Relaxed point defects in Pd3Sn4 (C2/m)

Each is one defect in a periodic cell, named by the atoms that it adds and removes. Nearby atoms may have rearranged, and its site needn't be the most stable one. Unless it was free, the lattice is the bulk crystal's, which may come from another functional.

One interstitial Ni atom (NiPd30Sn40), relaxed in r2SCAN with the lattice free:
71
Lattice="-2.7499 0 10.7147 -5.0112 10.5549 -5.39 -25.5447 21.1098 -0.1307" pbc="T T T"
Sn -13.875 16.85 -4.447
Sn -4.594 8.41 -3.692
Pd -9.01 12.648 -3.691
Sn -10.892 14.77 -3.717
Sn -19.612 21.098 -1.85
Pd -21.491 23.203 -1.881
Pd -2.332 4.21 -1.782
Sn -6.815 8.41 -1.758
Pd -8.689 10.53 -1.802
Sn -13.29 14.77 -1.799
Pd -15.132 16.866 -1.837
Sn -16.691 18.98 -1.104
Sn -23.083 21.069 -1.143
Sn -3.919 6.316 -1.038
Sn -10.218 12.648 -1.003
Pd -25.552 25.319 -0.16
Pd -12.796 12.648 -0.08
Pd -19.164 19.009 -0.103
Pd -6.391 6.287 -0.038
Pd -6.391 10.532 -0.031
Sn -28.003 25.327 0.836
Sn -15.261 12.648 0.913
Sn -15.252 16.871 0.913
Sn -21.636 19.002 0.877
Sn -8.86 10.514 0.952
Sn -18.716 16.885 1.621
Pd -23.254 21.085 1.611
Sn -25.122 23.203 1.573
Pd -29.583 27.421 1.58
Pd -10.446 8.407 1.674
Sn -5.944 8.412 1.686
Sn -12.331 10.543 1.659
Pd -10.451 12.648 1.69
Pd -16.838 14.765 1.656
Sn -12.331 14.753 1.659
Pd -10.093 10.532 3.543
Sn -14.601 14.753 3.54
Sn -20.987 16.885 3.513
Pd -16.486 16.89 3.525
Pd -22.893 18.985 3.488
Sn -21.051 21.081 3.526
Sn -27.354 23.203 3.495
Pd -22.933 23.203 3.5
Pd -3.678 4.211 3.588
Sn -8.215 8.412 3.578
Sn -18.072 14.782 4.247
Sn -24.474 21.079 4.233
Sn -5.295 6.295 4.322
Sn -11.67 12.648 4.286
Sn -18.067 19.002 4.256
Pd -20.54 19.009 5.237
Pd -26.924 25.319 5.228
Pd -7.768 6.287 5.302
Pd -7.769 10.532 5.296
Pd -14.136 12.648 5.279
Sn -16.714 12.648 6.202
Sn -23.013 18.98 6.238
Sn -29.394 25.337 6.211
Sn -10.219 10.524 6.291
Sn -26.484 23.203 6.948
Pd -30.979 27.445 6.933
Pd -11.799 8.43 7.036
Sn -13.642 10.526 6.998
Pd -18.242 14.766 7.001
Sn -20.117 16.886 6.957
Pd -24.599 21.087 6.981
Ni -14.841 12.648 7.957
Sn -28.743 23.203 8.835
Sn -22.337 16.886 8.891
Pd -24.247 18.962 8.85
Sn -19.463 14.772 9.623
